Relaxed point defects in Zn3SiAl6P4Se8 (P2)

Each is one defect in a periodic cell, named by the atoms that it adds and removes. Nearby atoms may have rearranged, and its site needn't be the most stable one. Unless it was free, the lattice is the bulk crystal's, which may come from another functional.

Zn in place of one Se atom (Al24P16Se31Si4Zn13, charge +4), loosely relaxed in r2SCAN:
88
Lattice="-0.0328 0 10.968 -10.8244 0 -5.4701 0 -16.6374 0" pbc="T T T"
Al -10.823 -11.125 -5.467
P -9.496 -4.223 -4.123
Se -9.595 -9.698 -4.009
Al -8.154 -11.116 -2.762
Al -8.142 -5.602 -2.745
Al -5.362 -2.922 -2.705
Zn -7.908 -0.32 -2.432
Se -6.678 -9.729 -1.503
Se -9.589 -7.022 -1.462
Se -4.163 -7.024 -1.471
Se -3.994 -1.387 -1.473
P -9.447 -12.552 -1.367
P -6.798 -4.207 -1.38
Se -6.816 -15.17 -1.33
P -4.014 -12.539 -1.345
Se -9.611 -1.468 -1.313
Si -8.207 -13.799 0.026
Si -2.727 -13.836 -0.014
Al -5.429 -11.159 -0.038
Zn -8.14 -8.377 -0.027
Zn -2.73 -8.383 -0.02
Al -5.44 -5.608 -0.007
Al -2.773 -2.9 -0.003
Al -8.099 -2.91 0.079
Zn -5.35 -0.105 0.074
P -6.829 -12.55 1.294
P -1.402 -12.547 1.292
Se -9.294 -15.284 1.377
Se -3.881 -15.273 1.369
Se -9.623 -9.71 1.445
Se -6.713 -7.042 1.438
Se -1.303 -7.03 1.442
P -9.504 -4.242 1.385
P -4.117 -4.23 1.377
Se -4.203 -9.733 1.45
Se -6.878 -1.375 1.476
Se -1.536 -1.406 1.5
Zn -10.821 -13.841 2.689
Zn -5.38 -13.801 2.653
Al -8.127 -11.107 2.67
Al -2.739 -11.15 2.71
Al -8.157 -5.629 2.746
Al -2.762 -5.615 2.735
Al -0.104 -2.95 2.666
Al -5.456 -2.869 2.75
Zn -0.338 -13.623 3.018
Se -6.688 -9.713 3.989
Se -1.276 -9.728 3.976
Se -9.609 -7.044 4.034
Se -4.199 -7.04 4.028
Se -9.448 -1.358 3.996
Se -4.032 -1.384 4.008
Se -1.638 -15.291 4.116
Se -7.008 -15.234 4.107
P -9.468 -12.504 4.115
P -4.052 -12.542 4.133
P -6.821 -4.222 4.105
P -1.419 -4.226 4.108
Si -7.813 -13.457 5.165
Zn -5.323 -16.501 5.388
Al -5.383 -11.095 5.444
Al -8.241 -2.9 5.419
Si -2.75 -13.797 5.49
Al -0.04 -11.149 5.456
Zn -8.15 -8.368 5.474
Zn -2.731 -8.376 5.461
Al -5.456 -5.592 5.48
Al -0.039 -5.594 5.463
Al -2.752 -2.831 5.476
Zn -0.15 -16.509 5.595
P -6.801 -12.505 6.831
P -1.408 -12.54 6.8
P -4.086 -4.221 6.837
Se -6.776 -1.417 6.806
Se -3.88 -15.267 6.865
Se -6.726 -7.021 6.938
Se -1.297 -7.033 6.919
Se -4.181 -9.713 6.967
Se -1.477 -1.387 6.951
Zn -5.323 -13.794 8.132
Al -2.716 -11.157 8.222
Al -2.74 -5.604 8.211
Al -0.052 -2.885 8.186
Se -1.27 -9.722 9.485
Se -1.512 -15.205 9.577
P -1.407 -4.208 9.586
Zn -0.44 -0.402 10.663
Al -0.07 -5.609 10.943

Zn in place of one Se atom (Al24P16Se31Si4Zn13, charge -2), relaxed in r2SCAN:
88
Lattice="-0.0328 0 10.968 -10.8244 0 -5.4701 0 -16.6374 0" pbc="T T T"
Al -10.782 -11.285 -5.438
Zn -10.629 -0.157 -5.22
P -9.493 -4.194 -4.13
Zn -9.407 -15.252 -4.021
Se -9.563 -9.778 -3.989
Al -8.147 -5.579 -2.773
Zn -10.771 -13.936 -2.656
Zn -5.398 -13.804 -2.715
Al -8.101 -11.247 -2.731
Se -6.653 -9.768 -1.459
Se -9.556 -7.046 -1.474
Se -9.475 -1.397 -1.459
Se -4.043 -1.4 -1.473
Se -7.001 -15.215 -1.425
Se -4.153 -7.041 -1.448
P -6.805 -4.207 -1.404
P -3.982 -12.566 -1.289
P -9.464 -12.516 -1.265
Zn -5.444 -16.557 -0.049
Si -2.632 -13.86 0.008
Si -8.155 -13.808 0.021
Al -5.402 -11.21 0.025
Zn -8.143 -8.464 -0.01
Zn -2.717 -8.458 -0.009
Al -5.466 -5.594 -0.029
Al -2.775 -2.885 -0.04
Al -8.165 -2.828 -0.024
Al -10.829 -11.192 0.076
Se -3.885 -15.264 1.343
P -9.498 -4.253 1.326
P -4.128 -4.242 1.347
Se -9.305 -15.266 1.387
P -6.8 -12.566 1.356
P -1.37 -12.594 1.397
Se -6.73 -7.037 1.421
Se -1.304 -7.02 1.419
Se -1.543 -1.497 1.426
Se -6.844 -1.386 1.399
Se -9.58 -9.713 1.536
Se -4.169 -9.744 1.497
Al -8.157 -5.593 2.727
Al -2.748 -5.587 2.712
Al -0.065 -2.854 2.705
Al -5.459 -2.846 2.716
Zn -10.808 -13.869 2.828
Zn -5.369 -13.862 2.75
Al -8.126 -11.209 2.783
Al -2.679 -11.216 2.756
Se -9.485 -1.47 3.941
Se -6.657 -9.729 4.025
Se -1.231 -9.748 4.033
Se -4.156 -7.026 4.04
Se -4.047 -1.414 4.03
Se -6.858 -15.245 4.054
Se -1.599 -15.226 4.149
Se -9.58 -7.017 4.06
P -6.816 -4.21 4.091
P -1.393 -4.236 4.089
P -9.382 -12.588 4.198
P -4.011 -12.545 4.179
Al -0.023 -5.608 5.435
Al -8.193 -2.807 5.434
Zn -5.431 -16.567 5.47
Zn -0.036 -16.56 5.457
Si -2.741 -13.849 5.549
Al -5.384 -11.161 5.508
Zn -8.157 -8.458 5.491
Zn -2.702 -8.425 5.472
Al -5.457 -5.571 5.457
Al -2.742 -2.845 5.458
Si -8.078 -13.91 5.593
P -6.744 -12.503 6.817
P -4.111 -4.212 6.837
Se -3.938 -15.273 6.942
P -1.392 -12.58 6.873
Se -6.733 -7.014 6.906
Se -1.299 -7.022 6.912
Se -6.895 -1.367 6.894
Se -1.441 -1.415 6.887
Se -4.129 -9.717 6.982
Al -2.77 -5.604 8.196
Al -0.052 -2.908 8.157
Al -5.487 -2.832 8.186
Al -2.707 -11.206 8.261
Se -1.242 -9.783 9.542
P -1.428 -4.239 9.55
Se -1.437 -15.29 9.699
Al -0.058 -5.566 10.945

Zn in place of one Se atom (Al24P16Se31Si4Zn13, charge +3, atomic moments summing to 0.4 μB), loosely relaxed in r2SCAN:
88
Lattice="-0.0328 0 10.968 -10.8244 0 -5.4701 0 -16.6374 0" pbc="T T T"
P -9.494 -4.217 -4.124
Se -9.588 -9.718 -4.011
Al -8.109 -11.15 -2.787
Al -8.141 -5.602 -2.751
Al -5.369 -2.912 -2.709
Zn -7.927 -0.267 -2.469
Se -6.672 -9.732 -1.497
Se -9.581 -7.021 -1.464
Se -4.16 -7.02 -1.465
Se -4.002 -1.384 -1.469
P -9.43 -12.547 -1.368
P -6.799 -4.206 -1.385
Se -6.817 -15.158 -1.334
P -4 -12.534 -1.346
Se -9.597 -1.459 -1.325
Si -8.203 -13.791 0.038
Si -2.729 -13.838 -0.01
Al -5.424 -11.168 -0.034
Zn -8.136 -8.393 -0.023
Zn -2.717 -8.397 -0.027
Al -5.439 -5.601 -0.01
Al -2.771 -2.893 -0.009
Al -8.094 -2.903 0.074
Zn -5.345 -0.066 0.073
P -6.822 -12.549 1.303
P -1.397 -12.546 1.283
Se -9.305 -15.276 1.379
Se -3.888 -15.254 1.38
Se -9.602 -9.723 1.446
Se -4.189 -9.733 1.447
Se -6.712 -7.03 1.437
Se -1.301 -7.022 1.438
P -9.504 -4.235 1.381
P -4.112 -4.224 1.375
Se -6.865 -1.372 1.462
Se -1.531 -1.404 1.495
Zn -10.817 -13.801 2.727
Zn -5.432 -13.825 2.718
Al -2.732 -11.163 2.709
Al -8.133 -11.146 2.712
Al -8.156 -5.621 2.745
Al -2.756 -5.608 2.733
Al -5.451 -2.862 2.749
Al -0.098 -2.94 2.665
Zn -0.296 -13.625 2.984
Se -6.682 -9.707 3.979
Se -1.268 -9.732 3.974
Se -9.604 -7.036 4.033
Se -4.192 -7.03 4.027
Se -9.453 -1.356 4
Se -4.042 -1.382 4.02
Se -1.618 -15.277 4.11
Se -6.985 -15.243 4.07
P -9.443 -12.522 4.126
P -4.05 -12.538 4.127
P -6.82 -4.214 4.105
P -1.412 -4.22 4.106
Zn -5.35 -16.45 5.362
Si -8.07 -13.738 5.423
Al -5.412 -11.12 5.446
Al -8.236 -2.886 5.423
Si -2.753 -13.789 5.484
Al -10.83 -11.16 5.47
Al -0.027 -11.153 5.456
Zn -8.152 -8.397 5.468
Zn -2.727 -8.388 5.458
Al -5.457 -5.589 5.478
Al -0.032 -5.593 5.457
Al -2.754 -2.827 5.47
Zn -0.148 -16.501 5.595
P -6.797 -12.502 6.787
P -1.404 -12.541 6.793
P -4.089 -4.216 6.835
Se -6.769 -1.412 6.804
Se -3.884 -15.252 6.863
Se -4.177 -9.712 6.946
Se -6.731 -7.018 6.928
Se -1.297 -7.021 6.913
Se -1.476 -1.392 6.948
Zn -5.342 -13.74 8.112
Al -2.715 -11.151 8.207
Al -2.744 -5.601 8.209
Al -0.051 -2.88 8.19
Se -1.264 -9.726 9.483
Se -1.531 -15.209 9.565
P -1.406 -4.209 9.583
Zn -0.432 -0.366 10.67
Al -0.065 -5.606 10.941

Zn in place of one Se atom (Al24P16Se31Si4Zn13, charge -1, atomic moments summing to 0.5 μB), relaxed in r2SCAN:
88
Lattice="-0.0328 0 10.968 -10.8244 0 -5.4701 0 -16.6374 0" pbc="T T T"
Zn -9.37 -15.225 -4.079
P -9.49 -4.202 -4.115
Se -9.556 -9.772 -4
Al -8.142 -5.582 -2.756
Zn -5.399 -13.805 -2.722
Al -8.098 -11.24 -2.747
Se -6.654 -9.772 -1.471
Se -9.467 -1.397 -1.457
Se -4.032 -1.399 -1.469
Se -6.992 -15.239 -1.439
Se -9.559 -7.03 -1.445
Se -4.15 -7.039 -1.442
P -6.801 -4.204 -1.389
P -9.467 -12.582 -1.335
P -3.979 -12.566 -1.311
Zn -5.453 -16.599 -0.047
Si -2.655 -13.867 -0.006
Si -8.146 -13.832 -0.004
Al -10.827 -11.224 0.027
Al -5.402 -11.216 0.008
Zn -8.136 -8.457 -0.013
Zn -2.704 -8.45 -0.01
Al -5.458 -5.591 -0.017
Al -2.768 -2.879 -0.024
Al -8.158 -2.826 -0.011
Zn -0.001 -0.059 0.243
Se -3.897 -15.27 1.332
P -6.798 -12.582 1.332
Se -9.306 -15.272 1.369
P -1.357 -12.617 1.37
Se -6.731 -7.033 1.429
Se -1.296 -7.022 1.429
P -9.499 -4.213 1.367
P -4.118 -4.236 1.36
Se -6.857 -1.38 1.427
Se -9.585 -9.753 1.489
Se -4.15 -9.771 1.484
Se -1.551 -1.488 1.479
Zn -5.375 -13.862 2.743
Al -2.67 -11.228 2.748
Al -8.155 -5.585 2.738
Al -2.741 -5.588 2.724
Al -0.055 -2.87 2.728
Al -5.458 -2.848 2.727
Zn -0.047 -14.005 2.812
Zn -10.798 -13.868 2.81
Al -8.118 -11.211 2.753
Se -1.232 -9.757 4.019
Se -6.658 -9.73 3.998
Se -4.158 -7.022 4.044
Se -4.047 -1.413 4.041
Se -6.866 -15.253 4.059
Se -9.582 -7.021 4.052
P -6.817 -4.202 4.104
P -1.394 -4.233 4.11
Se -9.509 -1.393 4.053
Se -1.629 -15.292 4.161
P -9.373 -12.584 4.178
P -4.006 -12.557 4.173
Zn -5.427 -16.582 5.471
Zn -0.036 -16.608 5.479
Si -2.739 -13.858 5.543
Al -10.802 -11.274 5.515
Al -5.368 -11.136 5.485
Zn -8.145 -8.446 5.475
Zn -2.686 -8.402 5.472
Al -5.457 -5.57 5.47
Al -0.019 -5.583 5.469
Al -8.189 -2.811 5.46
Al -2.74 -2.84 5.477
Si -8.021 -13.866 5.55
P -6.721 -12.482 6.804
P -4.111 -4.206 6.848
Se -3.937 -15.265 6.927
P -1.389 -12.588 6.854
Se -6.733 -7.02 6.917
Se -1.29 -7.012 6.931
Se -6.893 -1.358 6.905
Se -1.445 -1.409 6.924
Se -4.116 -9.71 6.971
Al -2.696 -11.198 8.245
Al -2.764 -5.593 8.211
Al -0.04 -2.864 8.218
Al -5.486 -2.833 8.201
Se -1.231 -9.784 9.534
Se -1.476 -15.297 9.648
P -1.418 -4.227 9.573
Al -0.051 -5.572 10.953

Zn in place of one P atom (Al24P15Se32Si4Zn13, charge +1), loosely relaxed in r2SCAN:
88
Lattice="-0.0328 0 10.968 -10.8244 0 -5.4701 0 -16.6374 0" pbc="T T T"
Al -10.814 -5.589 -5.463
Se -9.671 -9.723 -4.052
P -9.461 -4.219 -4.086
Se -9.298 -15.277 -4.05
Zn -5.473 -13.928 -2.735
Al -8.45 -11.261 -2.684
Al -8.12 -5.591 -2.717
Al -10.826 -2.877 -2.707
Al -5.391 -2.86 -2.707
Se -6.866 -9.91 -1.471
P -4.066 -12.586 -1.414
Se -9.576 -7.02 -1.426
Se -4.173 -7.026 -1.449
P -6.765 -4.218 -1.354
Se -9.384 -1.414 -1.444
Se -3.939 -1.421 -1.436
Se -6.821 -15.433 -1.285
Zn -9.733 -13.086 -1.134
Si -2.786 -13.846 -0.061
Al -5.496 -11.293 -0.03
Zn -8.127 -8.374 0
Zn -2.74 -8.393 -0.011
Al -5.415 -5.576 0.023
Al -2.687 -2.863 0.026
Al -8.097 -2.845 0.029
Zn -0.039 -0.052 0.01
Si -8.077 -14.107 0.15
Zn -5.288 -0.069 0.087
Zn -10.666 -0.127 0.166
P -1.563 -12.418 1.194
Se -3.798 -15.265 1.443
P -6.782 -12.688 1.382
Se -9.571 -9.83 1.4
Se -4.288 -9.747 1.385
Se -1.299 -7.026 1.439
P -9.479 -4.201 1.399
P -4.056 -4.219 1.398
Se -6.705 -7.028 1.459
Se -6.794 -1.419 1.49
Se -1.424 -1.407 1.495
Se -9.209 -15.498 1.644
Zn -0.282 -13.956 2.198
Zn -10.799 -13.932 2.719
Al -8.127 -11.29 2.728
Al -2.855 -11.127 2.729
Zn -5.374 -13.89 2.807
Al -8.133 -5.576 2.765
Al -2.722 -5.593 2.761
Al -5.4 -2.865 2.786
Se -1.404 -9.622 3.936
Se -6.72 -9.81 4.031
Se -9.574 -7.031 4.042
Se -4.204 -7.014 4.038
P -6.791 -4.203 4.144
P -1.374 -4.219 4.13
Se -9.435 -1.401 4.08
Se -3.984 -1.366 4.051
Se -6.92 -15.27 4.197
P -9.488 -12.596 4.156
P -4.057 -12.538 4.202
Se -1.043 -14.932 4.282
Al -0.133 -11.028 5.342
Si -8.159 -13.847 5.499
Si -2.679 -13.748 5.5
Zn -8.147 -8.408 5.488
Zn -2.82 -8.349 5.53
Al -5.454 -5.575 5.513
Al -0.016 -5.571 5.504
Al -8.133 -2.833 5.528
Al -2.725 -2.84 5.495
Zn -5.386 -0.004 5.537
Al -5.523 -11.221 5.573
Se -3.823 -15.228 6.83
P -1.326 -12.512 6.8
P -6.967 -12.589 6.929
Se -1.308 -7.027 6.936
P -4.081 -4.213 6.87
Se -4.235 -9.758 6.988
Se -6.725 -7.043 6.953
Se -6.828 -1.387 6.972
Se -1.443 -1.394 6.951
Al -2.728 -11.171 8.214
Al -2.742 -5.587 8.243
Al -0.024 -2.86 8.248
Se -1.3 -9.683 9.434
Se -1.547 -15.253 9.606
P -1.377 -4.228 9.609
Al -0.067 -11.147 10.871

Zn in place of one P atom (Al24P15Se32Si4Zn13, charge +3), relaxed in r2SCAN:
88
Lattice="-0.0328 0 10.968 -10.8244 0 -5.4701 0 -16.6374 0" pbc="T T T"
Zn -10.823 -0.085 -5.449
Se -9.249 -15.293 -4.071
P -9.463 -4.212 -4.113
Se -9.628 -9.693 -4.025
Al -7.846 -10.873 -3.12
Zn -5.419 -13.897 -2.71
Al -8.119 -5.575 -2.74
Al -10.831 -2.876 -2.739
Se -9.599 -7.008 -1.467
Se -4.159 -7.035 -1.46
Se -9.359 -1.406 -1.488
Se -3.989 -1.386 -1.466
P -4.034 -12.581 -1.362
Se -6.742 -9.777 -1.4
P -6.762 -4.221 -1.369
Se -6.949 -15.283 -1.327
Zn -10.38 -13.664 -0.195
Si -2.748 -13.868 -0.031
Al -5.404 -11.228 0.001
Zn -2.722 -8.353 -0.004
Zn -8.172 -8.26 0.008
Al -5.408 -5.576 0.005
Al -8.097 -2.855 0.009
Al -2.709 -2.831 0.004
Zn -5.381 -0.063 0.027
Zn -10.699 -0.302 0.138
Si -8.034 -13.946 0.157
P -1.469 -12.495 1.257
Se -3.871 -15.277 1.394
P -6.784 -12.574 1.383
Se -9.558 -9.78 1.446
Se -1.28 -7.027 1.448
P -9.484 -4.195 1.379
P -4.061 -4.202 1.374
Se -9.281 -15.392 1.535
Se -4.193 -9.747 1.451
Se -6.689 -7.024 1.466
Se -6.835 -1.386 1.467
Se -1.432 -1.388 1.486
Zn -0.258 -14.098 2.297
Al -2.764 -11.177 2.736
Al -8.128 -5.558 2.745
Al -2.716 -5.572 2.74
Zn -5.427 -13.932 2.758
Al -8.124 -11.21 2.767
Al -5.41 -2.848 2.753
Se -6.698 -9.755 4.031
Se -1.268 -9.743 3.974
Se -9.593 -7.011 4.01
Se -4.169 -7.026 4.018
Se -9.431 -1.389 4.042
Se -3.984 -1.356 4.019
Se -6.968 -15.289 4.131
P -4.058 -12.585 4.122
P -6.78 -4.197 4.121
P -1.375 -4.198 4.114
P -9.471 -12.567 4.157
Se -1.287 -15.143 4.261
Zn -8.141 -8.3 5.447
Si -8.157 -13.856 5.462
Si -2.823 -13.828 5.503
Al -5.42 -11.204 5.459
Zn -2.739 -8.32 5.488
Al -5.432 -5.572 5.484
Al -0.021 -5.556 5.483
Al -8.136 -2.835 5.496
Al -2.737 -2.835 5.48
Zn -5.452 -0.074 5.48
Al -0.186 -11.047 5.589
Se -3.925 -15.292 6.842
P -6.806 -12.617 6.801
P -1.429 -12.618 6.834
Se -4.163 -9.78 6.931
Se -6.707 -7.03 6.941
Se -1.281 -7.023 6.932
P -4.078 -4.212 6.853
Se -6.864 -1.387 6.963
Se -1.473 -1.397 6.989
Al -2.74 -5.585 8.228
Al -5.438 -2.865 8.23
Al -0.025 -2.876 8.249
Zn -0.045 -13.93 8.332
Al -2.737 -11.149 8.28
Se -1.269 -9.707 9.475
Se -1.568 -15.316 9.626
P -1.397 -4.218 9.605
Al -0.04 -11.17 10.914
Al -0.035 -5.576 10.965

Zn in place of one P atom (Al24P15Se32Si4Zn13, charge -1), loosely relaxed in r2SCAN:
88
Lattice="-0.0328 0 10.968 -10.8244 0 -5.4701 0 -16.6374 0" pbc="T T T"
Se -9.236 -15.35 -4.194
P -9.468 -4.213 -4.081
Se -9.651 -9.771 -4.05
Zn -10.44 -13.465 -3.266
Al -8.545 -11.57 -2.806
Zn -5.454 -13.939 -2.741
Al -8.131 -5.6 -2.716
Al -5.401 -2.86 -2.718
Se -7.004 -10.09 -1.481
Se -9.564 -7.042 -1.423
Se -4.175 -7.034 -1.436
P -6.781 -4.212 -1.361
Se -9.431 -1.393 -1.427
Se -3.958 -1.427 -1.434
Se -6.849 -15.412 -1.285
P -4.117 -12.622 -1.312
Zn -9.797 -12.876 -1.013
Si -2.745 -13.855 -0.005
Al -5.554 -11.313 0.014
Zn -8.184 -8.521 0.013
Zn -2.767 -8.443 0.018
Al -5.435 -5.583 0.013
Al 0 -5.586 0.014
Al -2.69 -2.863 0.015
Al -8.126 -2.831 0.014
Zn -10.744 -16.572 0.093
Si -8.122 -14.012 0.104
Zn -5.306 -0.017 0.072
P -1.471 -12.483 1.235
P -6.811 -12.68 1.43
Se -4.264 -9.796 1.424
Se -6.73 -7.049 1.413
Se -1.315 -7.031 1.438
P -9.486 -4.222 1.378
P -4.063 -4.227 1.385
Se -3.787 -15.293 1.461
Se -6.795 -1.43 1.47
Se -1.41 -1.402 1.452
Se -9.243 -15.432 1.617
Se -9.616 -9.702 1.604
Zn -10.842 -13.87 2.717
Al -8.147 -11.245 2.744
Al -8.143 -5.607 2.745
Zn -5.338 -13.871 2.793
Al -2.743 -11.154 2.751
Al -2.732 -5.6 2.762
Al -5.409 -2.874 2.773
Al -0.01 -2.857 2.756
Se -6.7 -9.787 4.041
Se -1.376 -9.648 4.042
Se -4.209 -7.009 4.048
Se -9.454 -1.43 4.049
Se -3.975 -1.396 4.031
Se -6.866 -15.322 4.084
Se -9.57 -7.022 4.075
P -6.807 -4.218 4.123
P -1.372 -4.226 4.118
Se -0.988 -14.754 4.22
P -9.466 -12.601 4.153
P -4.004 -12.538 4.191
Si -8.091 -13.911 5.417
Zn -5.369 -16.624 5.5
Si -2.623 -13.719 5.534
Al -5.478 -11.239 5.527
Al -0.091 -11.101 5.541
Zn -8.157 -8.464 5.516
Zn -2.845 -8.422 5.53
Al -5.465 -5.576 5.506
Al -0.023 -5.599 5.487
Al -8.146 -2.838 5.506
Al -2.723 -2.85 5.49
Se -3.819 -15.247 6.807
P -6.877 -12.641 6.816
Se -1.337 -7.028 6.924
P -4.087 -4.219 6.869
Se -6.819 -1.4 6.938
Se -1.423 -1.39 6.9
P -1.47 -12.449 6.961
Se -4.307 -9.747 7.017
Se -6.733 -7.034 6.951
Al -2.751 -5.599 8.243
Al -0.033 -2.868 8.21
Al -2.861 -11.182 8.314
Se -1.354 -9.697 9.458
Se -1.579 -15.257 9.589
P -1.382 -4.231 9.595
Zn -0.062 -16.63 10.928
Al -0.078 -11.164 10.873

Zn in place of one P atom (Al24P15Se32Si4Zn13, charge -3), relaxed in r2SCAN:
88
Lattice="-0.0328 0 10.968 -10.8244 0 -5.4701 0 -16.6374 0" pbc="T T T"
Se -9.29 -15.289 -4.142
Se -9.572 -9.71 -4.09
P -9.464 -4.212 -4.087
Zn -5.539 -13.896 -2.736
Al -8.179 -11.229 -2.675
Al -8.119 -5.601 -2.728
Al -10.826 -2.843 -2.724
Se -6.589 -9.684 -1.453
P -4.134 -12.596 -1.351
Se -9.529 -7.036 -1.41
Se -4.112 -7.011 -1.431
P -6.772 -4.207 -1.373
Se -9.448 -1.382 -1.423
Se -3.973 -1.423 -1.444
Se -6.91 -15.371 -1.324
Zn -9.476 -12.578 -1.344
Zn -5.368 -16.598 -0.003
Si -8.218 -13.84 -0.013
Si -2.753 -13.816 -0.045
Al -10.771 -11.227 -0.016
Al -5.485 -11.227 0.023
Zn -8.118 -8.535 0.042
Zn -2.717 -8.497 0.007
Al -10.834 -5.59 -0.002
Al -5.409 -5.57 0
Al -8.129 -2.814 -0.005
Al -2.686 -2.84 0
Zn -10.836 -16.516 0.051
P -1.403 -12.624 1.287
Se -3.856 -15.268 1.378
P -6.803 -12.621 1.375
Se -6.7 -6.996 1.432
Se -1.29 -7.025 1.426
P -9.482 -4.207 1.36
P -4.05 -4.21 1.376
Se -6.806 -1.417 1.447
Se -1.392 -1.396 1.428
Se -9.292 -15.383 1.503
Se -4.148 -9.806 1.487
Se -9.592 -9.673 1.598
Zn -10.826 -13.872 2.703
Al -8.121 -11.215 2.717
Al -8.136 -5.575 2.732
Al -2.717 -5.596 2.738
Al -10.842 -2.861 2.742
Zn -5.373 -13.829 2.759
Zn -0.052 -13.825 2.817
Al -2.627 -11.231 2.753
Al -5.429 -2.867 2.751
Se -6.642 -9.77 3.997
Se -1.291 -9.69 4.024
Se -9.573 -6.989 4.033
Se -4.171 -6.998 4.047
Se -9.444 -1.419 4.043
Se -1.643 -15.365 4.14
Se -6.923 -15.256 4.104
P -9.445 -12.578 4.135
P -6.805 -4.205 4.119
P -1.37 -4.216 4.101
Se -4.039 -1.411 4.051
P -3.961 -12.585 4.16
Zn -8.149 -8.471 5.423
Zn -5.426 -16.564 5.504
Zn -10.847 -16.549 5.459
Si -2.693 -13.86 5.526
Si -8.14 -13.841 5.489
Al -5.408 -11.254 5.456
Al -10.838 -11.242 5.501
Zn -2.763 -8.465 5.465
Al -10.846 -5.578 5.501
Al -5.449 -5.567 5.486
Al -8.151 -2.827 5.499
Al -2.724 -2.839 5.483
P -6.833 -12.54 6.779
Se -3.936 -15.253 6.901
P -1.433 -12.544 6.852
Se -6.737 -7.019 6.901
Se -1.323 -7.015 6.902
P -4.081 -4.213 6.859
Se -6.839 -1.399 6.936
Se -1.426 -1.422 6.92
Se -4.216 -9.767 6.95
Al -2.806 -11.265 8.235
Al -2.724 -5.582 8.228
Al -5.434 -2.85 8.231
Se -1.32 -9.811 9.488
Se -1.581 -15.254 9.561
P -1.37 -4.216 9.594

Zn in place of one P atom (Al24P15Se32Si4Zn13, charge +2, atomic moments summing to 0.5 μB), loosely relaxed in r2SCAN:
88
Lattice="-0.0328 0 10.968 -10.8244 0 -5.4701 0 -16.6374 0" pbc="T T T"
Al -10.819 -5.586 -5.467
Se -9.281 -15.306 -4.058
P -9.465 -4.211 -4.1
Se -9.659 -9.748 -4.014
Al -8.314 -11.246 -2.738
Al -8.123 -5.581 -2.726
Al -10.829 -2.876 -2.718
Al -5.4 -2.865 -2.72
Se -9.369 -1.413 -1.464
Se -3.951 -1.411 -1.456
P -4.068 -12.584 -1.401
Se -6.841 -9.886 -1.449
Se -9.585 -7.013 -1.441
Se -4.167 -7.033 -1.449
P -6.764 -4.22 -1.357
Se -6.837 -15.393 -1.301
Zn -9.787 -13.106 -1.098
Si -2.784 -13.85 -0.059
Al -5.456 -11.256 -0.018
Zn -2.731 -8.382 -0.006
Zn -8.134 -8.323 -0.002
Al -5.411 -5.578 0.016
Al -8.105 -2.858 0.021
Al -2.697 -2.856 0.019
Zn -0.041 -0.069 0
Zn -10.681 -0.184 0.129
Zn -5.306 -0.116 0.086
Si -7.977 -14.091 0.187
P -1.548 -12.446 1.22
Se -3.83 -15.274 1.418
P -6.768 -12.635 1.396
Se -9.559 -9.795 1.427
Se -4.258 -9.738 1.416
Se -1.295 -7.024 1.444
P -9.482 -4.208 1.396
P -4.061 -4.213 1.391
Se -6.698 -7.022 1.465
Se -6.823 -1.414 1.489
Se -1.429 -1.4 1.488
Se -9.249 -15.414 1.575
Zn -0.307 -14.051 2.178
Al -2.833 -11.137 2.745
Zn -10.845 -13.902 2.776
Zn -5.376 -13.921 2.809
Al -8.135 -11.256 2.758
Al -8.137 -5.579 2.768
Al -2.724 -5.587 2.757
Al -5.404 -2.863 2.778
Se -6.719 -9.789 4.046
Se -1.37 -9.649 3.962
Se -9.578 -7.038 4.048
Se -4.203 -7.016 4.031
Se -3.973 -1.368 4.029
P -6.792 -4.201 4.137
P -1.374 -4.213 4.123
Se -9.441 -1.387 4.054
Se -6.946 -15.282 4.162
P -9.484 -12.589 4.167
P -4.064 -12.549 4.189
Se -1.071 -14.959 4.288
Si -8.162 -13.862 5.49
Si -2.706 -13.765 5.504
Al -0.186 -11.004 5.476
Zn -8.15 -8.385 5.51
Zn -2.808 -8.323 5.528
Al -5.451 -5.573 5.506
Al -0.021 -5.568 5.498
Al -8.139 -2.828 5.51
Al -2.727 -2.841 5.489
Zn -5.402 -0.045 5.499
Al -5.501 -11.207 5.56
Se -3.839 -15.267 6.808
P -1.373 -12.533 6.837
P -6.919 -12.617 6.894
Se -1.299 -7.024 6.942
P -4.081 -4.211 6.864
Se -4.227 -9.747 6.983
Se -6.718 -7.035 6.96
Se -6.838 -1.384 6.961
Se -1.445 -1.39 6.954
Zn -5.457 -13.931 8.206
Al -2.743 -11.153 8.24
Al -2.745 -5.586 8.24
Al -0.028 -2.869 8.243
Se -1.288 -9.694 9.457
Se -1.566 -15.273 9.606
P -1.385 -4.224 9.608
Al -0.064 -11.158 10.899
